Relaxed surfaces of NiY4S3 (R-3m)

Miller indices refer to the conventional cell with roughly a = 3.9 Å, c = 38.6 Å. A slab's termination, or an adsorbate's site, needn't be the most stable one. Unless it was free, the lattice is the bulk crystal's, which may come from another functional.

A (01-18) slab (4 Ni, 12 S and 16 Y atoms, net moment 0.4 μB), relaxed in r2SCAN:
32
Lattice="3.8639 0 0 0 16.0138 0 0 0 23.7413" pbc="T T F"
S 0 4.311 7.477
S 0 8.194 7.534
S 0 0.373 7.685
Ni 0 12.375 7.735
Y 1.932 6.259 7.792
Y 1.932 2.384 7.884
Y 1.932 10.348 7.938
Y 1.932 14.233 7.869
Y 0 4.347 10.344
S 1.932 6.323 10.432
Y 0 12.312 10.44
Y 0 0.48 10.524
S 1.932 2.415 10.515
Y 0 8.42 10.457
Ni 1.932 10.337 10.57
S 1.932 14.502 10.589
S 0 0.546 13.227
Y 1.932 2.482 13.218
S 0 4.474 13.152
Ni 0 8.639 13.172
Y 1.932 6.664 13.301
Y 1.932 10.556 13.285
S 0 12.653 13.309
Y 1.932 14.629 13.397
Y 0 8.628 15.803
Y 0 0.578 15.858
Y 0 4.742 15.873
Y 0 12.717 15.95
Ni 1.932 6.6 16.006
S 1.932 2.589 16.056
S 1.932 10.781 16.208
S 1.932 14.664 16.265

A (0 1 -1 11) slab (5 Ni, 15 S and 20 Y atoms, net moment 0.2 μB), relaxed in r2SCAN with the first 14 atoms held:
40
Lattice="3.8639 0 0 1.9319 18.0931 0 0 0 27.1781" pbc="T T F"
Y 1.932 11.567 11.629
Ni 3.864 13.494 11.889
Y 1.932 15.422 12.15
S 3.864 17.52 12.569
Y 3.864 1.373 12.847
S 1.932 3.313 13.119
Y 3.864 5.253 13.392
S 1.932 7.199 13.67
Y 3.864 9.298 14.088
Ni 1.932 11.225 14.349
Y 3.864 13.152 14.61
S 1.932 15.251 15.028
Y 3.864 17.197 15.306
S 3.864 1.044 15.578
S 1.932 4.261 7.651
Y 3.864 6.017 8.061
S 1.932 8.032 8.053
Y 3.864 9.888 8.658
S 1.933 11.806 8.659
Y 3.865 13.832 9.317
Ni 1.932 15.833 9.488
Y 3.864 17.647 9.827
S 3.864 1.653 10.091
Y 1.932 3.649 10.255
S 3.864 5.589 10.681
Y 1.933 7.554 10.893
S 3.864 9.497 11.26
Y 1.932 2.933 15.888
S 3.864 4.916 16.094
Y 1.933 7.057 16.548
Ni 3.864 9.029 16.805
Y 1.931 10.983 17.027
S 3.863 13.027 17.598
Y 1.932 14.945 17.627
Y 3.864 0.684 18.163
S 3.864 16.81 18.196
S 1.932 2.572 18.719
Y 3.864 4.64 18.807
Ni 1.932 6.456 19.272
Y 3.864 8.245 19.278

A (01-15) slab (8 Ni, 24 S and 32 Y atoms, net moment 1.6 μB), relaxed in r2SCAN:
64
Lattice="3.8639 0 0 0 28.839 0 0 0 27.6433" pbc="T T F"
Ni 0 28.692 7.657
S 1.932 10.344 8.308
Y 0 12.314 8.344
S 0 24.764 8.326
Y 1.932 26.924 8.31
S 1.932 6.557 9.01
Y 0 8.51 8.965
S 0 20.989 9.017
Y 1.932 22.935 8.967
Y 0 4.754 9.73
Y 1.932 19.19 9.745
S 1.932 2.786 9.921
S 0 17.195 9.907
Y 0 0.585 10.204
Y 1.932 15.083 10.365
Ni 0 13.152 10.706
Ni 1.932 27.502 10.847
Y 1.932 11.213 11.204
Y 0 25.587 11.168
S 0 9.109 11.532
S 1.932 23.523 11.542
Y 1.932 7.16 11.825
Y 0 21.572 11.826
S 0 5.279 12.319
S 1.932 19.697 12.329
Y 1.932 3.352 12.66
Y 0 17.776 12.67
S 0 1.459 13.069
S 1.932 15.856 13.072
Y 0 13.735 13.367
Y 1.932 28.233 13.399
Ni 0 26.278 13.78
Ni 1.932 11.803 13.863
Y 0 9.849 14.244
Y 1.932 24.347 14.276
S 1.932 7.784 14.574
S 0 22.226 14.571
Y 0 5.89 14.983
Y 1.932 20.305 14.973
S 1.932 3.963 15.325
S 0 18.385 15.315
Y 0 2.083 15.819
Y 1.932 16.51 15.818
S 1.932 0.134 16.112
S 0 14.558 16.102
Y 0 26.869 16.439
Y 1.932 12.495 16.475
Ni 0 10.58 16.796
Ni 1.932 24.93 16.938
Y 0 22.999 17.278
Y 1.932 8.658 17.439
S 0 6.456 17.723
S 1.932 20.887 17.736
Y 1.932 4.489 17.913
Y 0 18.892 17.898
S 0 2.686 18.633
S 1.932 17.093 18.626
Y 1.932 0.733 18.678
Y 0 15.147 18.677
Y 0 11.158 19.333
S 1.932 13.317 19.317
Y 1.932 25.768 19.299
S 0 27.737 19.335
Ni 1.932 9.389 19.987
